Relaxed structures: Pm-3m YPd3(110) on Cmcm HfGe2(021)

4 cells of YPd3(110) on 3 of HfGe2(021), with [1-1-2] along [31-2]; the film is strained by +2.2% and −1.8% in the plane and −0.2% along its normal. The learned potential PET-MAD placed the film on the substrate, for up to three pairs of terminations. DFT then relaxed up to 6 Å on each side of the interface, with the rest of the substrate held and the rest of the film rigid, and the same atoms of each slab alone.

The interface (48 Ge, 24 Hf, 48 Pd and 16 Y atoms), relaxed in r2SCAN+rVV10:
136
Lattice="5.6696 8.3498 0 -5.6696 8.3498 0 0 0 38.4" pbc="T T F"
Ge -1.886 5.053 7.356
Ge 1.893 5.053 7.356
Ge 0.003 13.403 7.356
Ge -3.775 9.561 7.614
Ge 0.004 9.561 7.614
Ge 3.784 9.561 7.614
Hf -3.779 6.831 8.543
Hf 0 6.831 8.543
Hf 3.78 6.831 8.543
Hf -0.001 3.294 8.717
Hf -1.891 11.644 8.717
Hf 1.888 11.644 8.717
Ge 0.003 0.497 9.237
Ge -1.887 8.847 9.237
Ge 1.893 8.847 9.237
Ge -1.891 5.274 9.84
Ge 1.889 5.274 9.84
Ge -0.001 13.624 9.84
Ge -1.891 2.855 10.654
Ge 1.888 2.855 10.654
Ge -0.001 11.205 10.654
Ge -3.779 7.943 11.104
Ge 0 7.943 11.104
Ge 3.78 7.943 11.104
Hf -0.001 5.174 11.837
Hf -1.891 13.524 11.837
Hf 1.889 13.524 11.837
Hf -0.002 1.496 12.087
Hf -1.891 9.846 12.087
Hf 1.888 9.846 12.087
Ge -1.89 7.091 12.768
Ge 1.89 7.091 12.768
Ge 0 15.441 12.768
Ge -1.89 3.712 13.165
Ge 1.89 3.712 13.165
Ge 0 12.062 13.165
Ge -3.78 9.644 14.043
Ge 0 9.644 14.043
Ge 3.78 9.644 14.043
Ge -3.78 6.265 14.441
Ge 0 6.265 14.441
Ge 3.78 6.265 14.441
Hf -0.005 3.497 15.135
Hf 1.896 11.847 15.135
Hf -1.889 11.86 15.119
Hf -1.89 8.216 15.373
Hf 1.891 8.205 15.399
Hf 0.002 16.554 15.401
Ge -1.889 5.42 16.084
Ge 1.901 5.411 16.087
Ge -0.011 13.761 16.087
Ge -3.746 10.514 16.581
Ge -0.029 10.514 16.579
Ge 3.781 10.466 16.576
Ge -3.749 8.123 17.362
Ge -0.024 8.12 17.355
Ge 3.78 8.074 17.411
Ge -0.015 4.554 17.886
Ge -1.89 12.909 17.928
Ge 1.908 12.908 17.882
Hf 0.051 1.776 18.507
Hf 1.843 10.129 18.506
Hf -1.882 6.585 18.601
Hf 1.82 6.561 18.584
Hf -1.885 10.114 18.578
Hf 0.072 14.914 18.584
Ge -1.893 3.872 19.655
Ge 1.81 4.054 19.728
Ge 0.075 12.4 19.708
Ge -3.824 8.292 19.9
Ge 0.056 8.298 19.888
Ge 3.779 8.338 19.902
Pd -3.368 6.06 20.921
Pd -0.349 6.072 20.917
Pd -3.403 10.414 21.008
Pd -0.322 10.416 21.01
Pd -0.484 2.031 21.118
Pd 2.43 10.377 21.119
Pd 2.427 6.303 21.157
Pd -0.473 14.639 21.159
Pd 0.98 4.132 22.366
Y -1.862 8.211 22.386
Pd -4.704 8.3 22.432
Pd 0.982 8.306 22.432
Pd 0.97 12.473 22.372
Y -1.86 12.478 22.48
Y -1.858 4.131 22.636
Y 3.812 8.327 22.775
Pd -3.292 6.21 23.893
Pd -0.426 6.211 23.891
Pd -3.263 10.363 23.872
Pd -0.457 10.362 23.873
Pd -0.405 2.06 23.968
Pd 2.381 6.192 23.966
Pd 2.359 10.409 23.967
Pd -0.429 14.542 23.968
Pd -1.859 8.29 25.305
Pd -1.859 12.444 25.335
Pd -1.858 4.137 25.398
Y 0.99 4.119 25.373
Y -4.667 8.298 25.384
Y 0.95 8.299 25.381
Y 0.962 12.468 25.372
Pd 3.811 8.297 25.451
Pd -0.439 2.031 26.801
Pd -3.278 6.207 26.8
Pd -0.439 6.206 26.801
Pd 2.392 6.207 26.8
Pd -3.278 10.382 26.8
Pd -0.439 10.381 26.801
Pd 2.392 10.382 26.8
Pd -0.439 14.556 26.801
Y -1.859 4.119 28.216
Y -1.859 8.294 28.216
Y 3.81 8.294 28.216
Y -1.859 12.469 28.216
Pd 0.976 4.119 28.278
Pd -4.694 8.294 28.278
Pd 0.976 8.294 28.278
Pd 0.976 12.469 28.278
Pd -0.431 2.034 29.741
Pd -3.285 6.207 29.736
Pd -0.431 6.209 29.741
Pd 2.384 6.207 29.736
Pd -3.285 10.382 29.736
Pd -0.431 10.384 29.741
Pd 2.384 10.382 29.736
Pd -0.431 14.559 29.741
Pd -1.856 4.12 30.987
Pd -1.856 8.294 30.987
Pd 3.813 8.294 30.987
Pd -1.856 12.469 30.987
Y 0.981 4.125 31.05
Y -4.689 8.3 31.05
Y 0.981 8.3 31.05
Y 0.981 12.475 31.05

The strained slab of Pm-3m YPd3(110) alone (48 Pd and 16 Y atoms), relaxed in r2SCAN+rVV10:
64
Lattice="5.6696 8.3498 0 -5.6696 8.3498 0 0 0 23.04" pbc="T T F"
Pd -0.404 2.018 6.617
Pd -3.3 6.193 6.618
Pd -0.404 6.193 6.617
Pd 2.369 6.193 6.618
Pd -3.3 10.368 6.618
Pd -0.404 10.367 6.617
Pd 2.369 10.368 6.618
Pd -0.404 14.543 6.617
Y -1.852 4.106 7.846
Y -1.852 8.28 7.847
Y 3.818 8.28 7.847
Y -1.852 12.455 7.845
Pd 0.983 4.105 7.886
Pd -4.687 8.28 7.886
Pd 0.983 8.28 7.886
Pd 0.983 12.455 7.886
Pd -0.44 2.018 9.345
Pd -3.264 6.193 9.345
Pd -0.439 6.193 9.345
Pd 2.406 6.193 9.345
Pd -3.263 10.368 9.345
Pd -0.44 10.368 9.345
Pd 2.406 10.368 9.345
Pd -0.44 14.543 9.345
Y 0.983 4.105 10.738
Y -4.687 8.28 10.738
Y 0.982 8.28 10.738
Y 0.982 12.455 10.738
Pd -1.852 4.106 10.755
Pd -1.852 8.28 10.755
Pd 3.817 8.28 10.755
Pd -1.852 12.455 10.755
Pd -0.433 2.018 12.178
Pd -3.272 6.193 12.177
Pd -0.433 6.192 12.178
Pd 2.397 6.193 12.177
Pd -3.272 10.368 12.177
Pd -0.433 10.367 12.178
Pd 2.397 10.368 12.177
Pd -0.433 14.542 12.178
Y -1.854 4.105 13.593
Y -1.854 8.28 13.593
Y 3.816 8.28 13.593
Y -1.854 12.455 13.593
Pd 0.981 4.105 13.655
Pd -4.689 8.28 13.655
Pd 0.981 8.28 13.655
Pd 0.981 12.455 13.655
Pd -0.426 2.021 15.117
Pd -3.28 6.193 15.113
Pd -0.426 6.195 15.117
Pd 2.39 6.193 15.113
Pd -3.28 10.368 15.113
Pd -0.426 10.37 15.117
Pd 2.39 10.368 15.113
Pd -0.426 14.545 15.117
Pd -1.851 4.106 16.364
Y 0.986 4.111 16.427
Y -4.683 8.286 16.427
Pd -1.851 8.281 16.364
Y 0.986 8.286 16.427
Pd 3.819 8.281 16.364
Pd -1.851 12.455 16.364
Y 0.986 12.461 16.427

The interface (48 Ge, 24 Hf, 48 Pd and 16 Y atoms), relaxed in r2SCAN+rVV10:
136
Lattice="5.6696 8.3498 0 -5.6696 8.3498 0 0 0 38.4" pbc="T T F"
Ge -1.886 5.053 6.863
Ge 1.893 5.053 6.863
Ge 0.003 13.403 6.863
Ge -3.775 9.561 7.121
Ge 0.004 9.561 7.121
Ge 3.784 9.561 7.121
Hf -3.779 6.831 8.05
Hf 0 6.831 8.05
Hf 3.78 6.831 8.05
Hf -0.001 3.294 8.224
Hf -1.891 11.644 8.224
Hf 1.888 11.644 8.224
Ge 0.003 0.497 8.743
Ge -1.887 8.847 8.743
Ge 1.893 8.847 8.743
Ge -1.891 5.274 9.347
Ge 1.889 5.274 9.347
Ge -0.001 13.624 9.347
Ge -1.891 2.855 10.161
Ge 1.888 2.855 10.161
Ge -0.001 11.205 10.161
Ge -3.779 7.943 10.611
Ge 0 7.943 10.611
Ge 3.78 7.943 10.611
Hf -0.001 5.174 11.344
Hf -1.891 13.524 11.344
Hf 1.889 13.524 11.344
Hf -0.002 1.496 11.594
Hf -1.891 9.846 11.594
Hf 1.888 9.846 11.594
Ge -1.89 7.091 12.274
Ge 1.89 7.091 12.274
Ge 0 15.441 12.274
Ge -1.89 3.712 12.672
Ge 1.89 3.712 12.672
Ge 0 12.062 12.672
Ge -3.78 9.644 13.55
Ge 0 9.644 13.55
Ge 3.78 9.644 13.55
Ge -3.78 6.265 13.947
Ge 0 6.265 13.947
Ge 3.78 6.265 13.947
Hf -0.004 3.504 14.63
Hf -1.872 11.858 14.629
Hf 1.876 11.863 14.642
Hf -1.856 8.2 14.89
Hf 1.884 8.212 14.895
Hf -0.025 16.548 14.889
Ge -1.939 5.418 15.632
Ge 1.881 5.443 15.608
Ge 0.037 13.766 15.633
Ge -3.734 10.488 16.027
Ge 3.716 10.455 16.042
Ge 0.03 10.458 16.128
Ge -3.76 8.054 16.785
Ge 0.026 8.022 16.882
Ge 3.741 8.048 16.89
Ge -0.032 4.574 17.333
Ge -1.892 12.911 17.322
Ge 1.886 12.874 17.711
Hf -0.006 1.769 17.849
Hf -1.885 10.11 18.043
Hf 1.919 10.095 18.135
Hf -0.008 14.954 18.132
Hf -1.881 6.543 18.186
Hf 1.922 6.495 18.249
Ge 1.834 3.796 18.887
Ge -1.663 3.742 19.212
Ge -3.798 8.358 19.172
Ge -0.305 12.45 19.272
Ge -0.011 8.294 19.38
Ge 3.906 8.576 19.399
Pd 0.845 1.988 20.415
Pd -0.076 6.077 20.411
Pd 4.109 6.262 20.389
Pd 0.072 10.416 20.46
Pd -0.711 3.844 21.642
Y 2.098 8.249 21.676
Y 2.153 12.418 21.67
Y 2.21 4.177 21.777
Pd 5.034 8.436 21.753
Y -3.444 8.204 21.943
Pd -0.719 8.25 21.924
Pd -0.656 12.562 21.855
Pd -2.053 6.086 23.147
Pd 0.79 2.026 23.225
Pd 0.745 6.151 23.177
Pd 3.574 6.245 23.187
Pd 3.548 10.35 23.197
Pd -2.057 10.392 23.185
Pd 0.763 10.377 23.172
Pd 0.749 14.547 23.196
Pd 2.165 4.12 24.605
Pd 2.146 8.272 24.573
Pd 2.153 12.441 24.562
Y -0.681 4.08 24.654
Pd -3.5 8.268 24.662
Y -0.668 8.275 24.712
Y 4.986 8.292 24.663
Y -0.677 12.453 24.703
Pd 0.736 2.014 26.071
Pd -2.099 6.189 26.071
Pd 0.736 6.189 26.071
Pd 3.571 6.189 26.071
Pd -2.099 10.364 26.071
Pd 0.736 10.364 26.071
Pd 3.571 10.364 26.071
Pd 0.736 14.539 26.071
Pd -0.659 4.102 27.546
Y 2.158 4.102 27.469
Y -3.511 8.277 27.469
Pd -0.659 8.277 27.546
Y 2.158 8.277 27.469
Pd 5.011 8.277 27.546
Pd -0.659 12.452 27.546
Y 2.158 12.451 27.469
Pd -2.07 6.191 28.896
Pd 3.6 6.191 28.896
Pd -2.07 10.366 28.896
Pd 3.6 10.366 28.896
Pd 0.722 2.016 28.987
Pd 0.722 6.191 28.987
Pd 0.722 10.365 28.987
Pd 0.722 14.54 28.987
Pd 2.09 4.103 30.229
Pd -3.58 8.277 30.229
Pd 2.09 8.277 30.229
Pd 2.09 12.452 30.229
Y -0.722 4.102 30.474
Y -0.722 8.277 30.474
Y 4.948 8.277 30.474
Y -0.722 12.452 30.474
Pd -2.505 6.19 31.544
Pd 3.164 6.19 31.544
Pd -2.505 10.365 31.544
Pd 3.165 10.365 31.544

The strained slab of Pm-3m YPd3(110) alone (48 Pd and 16 Y atoms), relaxed in r2SCAN+rVV10:
64
Lattice="5.6696 8.3498 0 -5.6696 8.3498 0 0 0 25.6" pbc="T T F"
Pd 0.693 6.174 7.307
Pd 3.52 6.172 7.3
Pd 0.169 1.997 7.468
Pd 0.173 10.351 7.466
Y 2.118 4.026 8.461
Y -3.548 8.332 8.528
Y 2.12 8.321 8.46
Y 2.121 12.364 8.527
Pd -0.751 4.212 8.612
Pd -0.749 8.137 8.613
Pd 4.975 8.118 8.62
Pd -0.695 12.576 8.62
Pd -2.035 10.344 9.849
Pd 3.635 10.352 9.848
Pd -2.149 6.174 9.941
Pd 0.773 14.523 9.944
Pd 0.782 1.987 10.033
Pd 0.741 6.173 10.017
Pd 3.542 6.173 10.012
Pd 0.782 10.359 10.033
Y -0.682 4.095 11.429
Pd 2.165 4.063 11.359
Y 4.986 8.25 11.432
Pd -3.503 8.264 11.356
Y -0.682 8.251 11.429
Pd 2.165 8.284 11.359
Y -0.683 12.446 11.432
Pd 2.167 12.431 11.355
Pd 0.738 1.998 12.831
Pd -2.097 6.173 12.831
Pd 0.738 6.173 12.831
Pd 3.572 6.173 12.831
Pd -2.097 10.348 12.831
Pd 0.738 10.348 12.831
Pd 3.572 10.348 12.831
Pd 0.738 14.523 12.831
Y 2.16 4.085 14.229
Y -3.51 8.26 14.229
Y 2.16 8.26 14.229
Y 2.16 12.435 14.229
Pd -0.658 4.086 14.306
Pd -0.658 8.261 14.306
Pd 5.012 8.261 14.306
Pd -0.658 12.436 14.306
Pd 0.723 2 15.748
Pd -2.068 6.175 15.656
Pd 0.723 6.174 15.748
Pd 3.602 6.175 15.656
Pd -2.068 10.35 15.656
Pd 0.723 10.349 15.748
Pd 3.601 10.35 15.656
Pd 0.723 14.524 15.748
Pd 2.091 4.087 16.989
Pd -3.578 8.261 16.989
Pd 2.091 8.261 16.989
Pd 2.091 12.436 16.989
Y -0.721 4.086 17.234
Y -0.72 8.261 17.234
Y 4.949 8.261 17.234
Y -0.721 12.436 17.234
Pd -2.504 6.174 18.304
Pd 3.166 6.174 18.304
Pd -2.504 10.349 18.304
Pd 3.166 10.349 18.304

The interface (48 Ge, 24 Hf, 48 Pd and 16 Y atoms), relaxed in r2SCAN+rVV10:
136
Lattice="5.6696 8.3498 0 -5.6696 8.3498 0 0 0 38.4" pbc="T T F"
Ge -1.886 5.053 7.22
Ge 1.893 5.053 7.22
Ge 0.003 13.403 7.22
Ge -3.775 9.561 7.478
Ge 0.004 9.561 7.478
Ge 3.784 9.561 7.478
Hf -3.779 6.831 8.407
Hf 0 6.831 8.407
Hf 3.78 6.831 8.407
Hf -0.001 3.294 8.581
Hf -1.891 11.644 8.581
Hf 1.888 11.644 8.581
Ge 0.003 0.497 9.101
Ge -1.887 8.847 9.101
Ge 1.893 8.847 9.101
Ge -1.891 5.274 9.704
Ge 1.889 5.274 9.704
Ge -0.001 13.624 9.704
Ge -1.891 2.855 10.518
Ge 1.888 2.855 10.518
Ge -0.001 11.205 10.518
Ge -3.779 7.943 10.968
Ge 0 7.943 10.968
Ge 3.78 7.943 10.968
Hf -0.001 5.174 11.701
Hf -1.891 13.524 11.701
Hf 1.889 13.524 11.701
Hf -0.002 1.496 11.951
Hf -1.891 9.846 11.951
Hf 1.888 9.846 11.951
Ge -1.89 7.091 12.631
Ge 1.89 7.091 12.631
Ge 0 15.441 12.631
Ge -1.89 3.712 13.029
Ge 1.89 3.712 13.029
Ge 0 12.062 13.029
Ge -3.78 9.644 13.907
Ge 0 9.644 13.907
Ge 3.78 9.644 13.907
Ge -3.78 6.265 14.305
Ge 0 6.265 14.305
Ge 3.78 6.265 14.305
Hf -0.006 3.497 15
Hf -1.892 11.855 14.982
Hf 1.888 11.85 14.984
Hf -1.916 8.199 15.244
Hf 1.911 8.195 15.253
Hf -0.001 16.562 15.281
Ge -0.004 13.784 15.926
Ge -1.874 5.401 15.966
Ge 1.866 5.402 15.968
Ge -3.757 10.497 16.436
Ge -0.007 10.472 16.407
Ge 3.744 10.484 16.443
Ge -0.015 8.033 17.142
Ge 3.754 8.141 17.342
Ge -3.756 8.15 17.337
Ge -1.934 12.912 17.764
Ge 1.907 12.899 17.764
Ge -0.027 4.528 17.938
Hf 0.006 1.78 18.276
Hf -1.905 6.564 18.439
Hf 1.861 6.566 18.442
Hf -1.854 10.118 18.367
Hf 1.814 10.103 18.385
Hf 0.009 14.933 18.379
Ge -0.011 12.262 19.291
Ge -0.023 8.311 19.593
Ge -2.016 3.856 19.727
Ge 1.948 3.911 19.716
Ge -3.784 8.149 20.102
Ge 3.613 8.159 20.067
Pd -2.986 5.899 21.044
Pd 2.688 5.94 21.126
Pd -3.001 10.311 21.07
Pd 2.695 10.302 21.116
Y -0.136 5.926 21.334
Y -0.152 1.865 21.436
Y -0.174 10.391 21.469
Y -0.163 14.399 21.488
Pd -1.584 8.146 22.642
Pd 1.247 8.152 22.645
Pd 1.284 3.947 22.732
Pd -1.599 3.955 22.71
Pd -4.379 8.138 22.733
Pd 4.059 8.139 22.732
Pd -1.608 12.333 22.799
Pd 1.286 12.331 22.779
Pd -0.167 6.065 24.12
Pd -0.168 1.876 24.154
Y -2.98 6.062 24.195
Y 2.649 6.066 24.213
Y -2.991 10.21 24.209
Pd -0.167 10.206 24.204
Y 2.659 10.216 24.211
Pd -0.164 14.413 24.191
Pd -1.579 3.968 25.574
Pd 1.242 3.965 25.582
Pd -4.422 8.138 25.587
Pd -1.578 8.128 25.577
Pd 1.24 8.131 25.576
Pd 4.087 8.141 25.587
Pd -1.584 12.314 25.609
Pd 1.247 12.317 25.6
Pd -3.003 6.05 27.018
Pd 2.666 6.05 27.018
Pd -3.003 10.225 27.018
Pd 2.666 10.225 27.018
Y -0.168 1.875 27.067
Y -0.168 6.05 27.067
Y -0.168 10.225 27.067
Y -0.168 14.4 27.067
Pd -1.596 3.963 28.432
Pd 1.265 3.964 28.43
Pd -4.405 8.139 28.43
Pd -1.596 8.138 28.432
Pd 1.265 8.139 28.43
Pd 4.073 8.138 28.432
Pd -1.596 12.313 28.432
Pd 1.265 12.314 28.43
Pd -0.166 1.877 29.893
Y -3 6.051 29.932
Pd -0.166 6.052 29.893
Y 2.669 6.051 29.932
Y -3 10.226 29.932
Pd -0.166 10.226 29.893
Y 2.669 10.226 29.932
Pd -0.166 14.401 29.893
Pd -1.549 3.962 31.175
Pd 1.212 3.964 31.17
Pd -4.457 8.139 31.17
Pd -1.549 8.137 31.175
Pd 1.212 8.139 31.17
Pd 4.121 8.137 31.175
Pd -1.549 12.312 31.175
Pd 1.212 12.313 31.17

The strained slab of Pm-3m YPd3(110) alone (48 Pd and 16 Y atoms), relaxed in r2SCAN+rVV10:
64
Lattice="5.6696 8.3498 0 -5.6696 8.3498 0 0 0 23.04" pbc="T T F"
Y -0.194 1.863 6.651
Pd -3.03 6.036 6.679
Y -0.193 6.038 6.65
Pd 2.64 6.035 6.679
Pd -3.03 10.211 6.679
Y -0.194 10.213 6.651
Pd 2.64 10.21 6.679
Y -0.193 14.388 6.65
Pd -1.613 3.949 7.922
Pd 1.222 3.948 7.922
Pd -4.447 8.123 7.922
Pd -1.613 8.123 7.921
Pd 1.222 8.123 7.922
Pd 4.057 8.123 7.921
Pd -1.612 12.298 7.921
Pd 1.223 12.298 7.922
Pd -0.195 1.861 9.398
Pd -0.196 6.036 9.398
Pd -0.195 10.21 9.398
Pd -0.196 14.385 9.398
Y -3.03 6.036 9.456
Y 2.639 6.036 9.456
Y -3.03 10.211 9.456
Y 2.64 10.211 9.456
Pd -1.609 3.948 10.841
Pd 1.217 3.948 10.84
Pd -4.453 8.123 10.84
Pd -1.609 8.123 10.841
Pd 1.217 8.123 10.84
Pd 4.06 8.123 10.841
Pd -1.609 12.298 10.841
Pd 1.217 12.298 10.84
Y -0.197 1.86 12.315
Pd -3.032 6.035 12.266
Y -0.197 6.035 12.315
Pd 2.638 6.035 12.266
Pd -3.032 10.21 12.266
Y -0.197 10.21 12.315
Pd 2.637 10.21 12.266
Y -0.197 14.385 12.315
Pd -1.625 3.948 13.68
Pd 1.236 3.949 13.678
Pd -4.434 8.124 13.678
Pd -1.625 8.123 13.68
Pd 1.236 8.124 13.678
Pd 4.045 8.123 13.68
Pd -1.625 12.298 13.68
Pd 1.236 12.299 13.678
Pd -0.194 1.862 15.141
Pd -0.194 6.037 15.141
Pd -0.194 10.211 15.141
Pd -0.194 14.386 15.141
Y -3.029 6.036 15.18
Y 2.641 6.036 15.18
Y -3.029 10.211 15.18
Y 2.641 10.211 15.18
Pd -1.578 3.947 16.422
Pd 1.184 3.949 16.418
Pd -4.486 8.123 16.418
Pd -1.578 8.121 16.422
Pd 1.184 8.123 16.418
Pd 4.092 8.121 16.422
Pd -1.578 12.296 16.422
Pd 1.184 12.298 16.418
